Relaxed crystal structures

Cd2AuGaTe4 (I-42m), relaxed in r2SCAN+rVV10:
{"group": "I-42m", "cell": {"a": 6.36, "c": 12.644}, "sites": [["Au", "2a", 0, 0, 0], ["Ga", "2b", 0, 0, 0.5], ["Cd", "4d", 0, 0.5, 0.25], ["Te", "8i", 0.2571, 0.2571, 0.1168]]}

Hg2AuAlTe4 (I-42m), relaxed in r2SCAN+rVV10:
{"group": "I-42m", "cell": {"a": 6.357, "c": 12.698}, "sites": [["Au", "2a", 0, 0, 0], ["Al", "2b", 0, 0, 0.5], ["Hg", "4d", 0, 0.5, 0.25], ["Te", "8i", 0.2565, 0.2565, 0.1158]]}

AgHg2GaTe4 (Pmn21), relaxed in r2SCAN+rVV10:
{"group": "Pmn2_1", "cell": {"a": 9.002, "b": 7.764, "c": 7.413}, "sites": [["Ag", "2a", 0, 0.8439, 0], ["Hg", "4b", 0.2541, 0.3262, 0.0086], ["Ga", "2a", 0, 0.1758, 0.5005], ["Te", "2a", 0, 0.8593, 0.3744], ["Te", "2a", 0, 0.1715, 0.8551], ["Te", "4b", 0.244, 0.3266, 0.3888]]}

AgHg2GaTe4 (Pc), relaxed in r2SCAN+rVV10:
{"group": "Pn", "cell": {"a": 8.939, "b": 7.791, "c": 7.43, "beta": 89.91}, "sites": [["Hg", "2a", 0, 0.8478, 0], ["Hg", "2a", 0.2554, 0.3166, 0.012], ["Ag", "2a", 0.749, 0.3303, 0.0184], ["Ga", "2a", 0, 0.1693, 0.5014], ["Te", "2a", 0.0097, 0.8537, 0.3833], ["Te", "2a", 0.9947, 0.1804, 0.8559], ["Te", "2a", 0.2394, 0.3351, 0.3903], ["Te", "2a", 0.7615, 0.3341, 0.387]]}

AgHg2AlTe4 (Pc), relaxed in r2SCAN+rVV10:
{"group": "Pn", "cell": {"a": 8.938, "b": 7.797, "c": 7.436, "beta": 89.94}, "sites": [["Hg", "2a", 0, 0.848, 0], ["Hg", "2a", 0.2549, 0.3185, 0.011], ["Ag", "2a", 0.7489, 0.3303, 0.0167], ["Al", "2a", 0, 0.1698, 0.5006], ["Te", "2a", 0.0088, 0.854, 0.3828], ["Te", "2a", 0.9948, 0.1799, 0.854], ["Te", "2a", 0.2395, 0.3343, 0.3893], ["Te", "2a", 0.7614, 0.3332, 0.3856]]}

Zn2AuInTe4 (Pc), relaxed in r2SCAN+rVV10:
{"group": "Pn", "cell": {"a": 8.772, "b": 7.604, "c": 7.261, "beta": 90.05}, "sites": [["Zn", "2a", 0, 0.8352, 0], ["Zn", "2a", 0.251, 0.3243, 0.0014], ["Au", "2a", 0.7517, 0.3355, 0.0136], ["In", "2a", 0.0005, 0.1625, 0.5003], ["Te", "2a", 0.9977, 0.8189, 0.364], ["Te", "2a", 0.004, 0.1629, 0.8874], ["Te", "2a", 0.2612, 0.3318, 0.3652], ["Te", "2a", 0.7394, 0.3462, 0.3841]]}

AgCd2GaPo4 (Pmn21), relaxed in r2SCAN:
{"group": "Pmn2_1", "cell": {"a": 9.365, "b": 8.058, "c": 7.685}, "sites": [["Ag", "2a", 0, 0.8447, 0], ["Cd", "4b", 0.2537, 0.3288, 0.0041], ["Ga", "2a", 0, 0.1757, 0.4999], ["Po", "2a", 0, 0.8567, 0.3753], ["Po", "2a", 0, 0.1731, 0.8567], ["Po", "4b", 0.2446, 0.3257, 0.3854]]}

Cd2AuInTe4 (Pmn21), relaxed in r2SCAN+rVV10:
{"group": "Pmn2_1", "cell": {"a": 9.111, "b": 7.874, "c": 7.508}, "sites": [["Au", "2a", 0, 0.841, 0.005], ["Cd", "4b", 0.2501, 0.3332, -0.001], ["In", "2a", 0, 0.1708, 0.4964], ["Te", "2a", 0, 0.8367, 0.3664], ["Te", "2a", 0, 0.1632, 0.8706], ["Te", "4b", 0.2576, 0.3279, 0.3757]]}

TlAgCd2Te4 (Pmn21), relaxed in r2SCAN+rVV10:
{"group": "Pmn2_1", "cell": {"a": 9.198, "b": 7.958, "c": 7.564}, "sites": [["Ag", "2a", 0, 0.8373, 0.003], ["Cd", "4b", 0.2511, 0.3326, -0.0002], ["Tl", "2a", 0, 0.1732, 0.4999], ["Te", "2a", 0, 0.834, 0.3693], ["Te", "2a", 0, 0.1651, 0.8797], ["Te", "4b", 0.2588, 0.3336, 0.3739]]}

AgHg2AlTe4 (I-4), relaxed in r2SCAN:
{"group": "I-4", "cell": {"a": 6.413, "c": 12.845}, "sites": [["Hg", "2a", 0, 0, 0], ["Hg", "2c", 0, 0.5, 0.25], ["Ag", "2d", 0, 0.5, 0.75], ["Al", "2b", 0, 0, 0.5], ["Te", "8g", 0.2694, 0.2607, 0.1214]]}
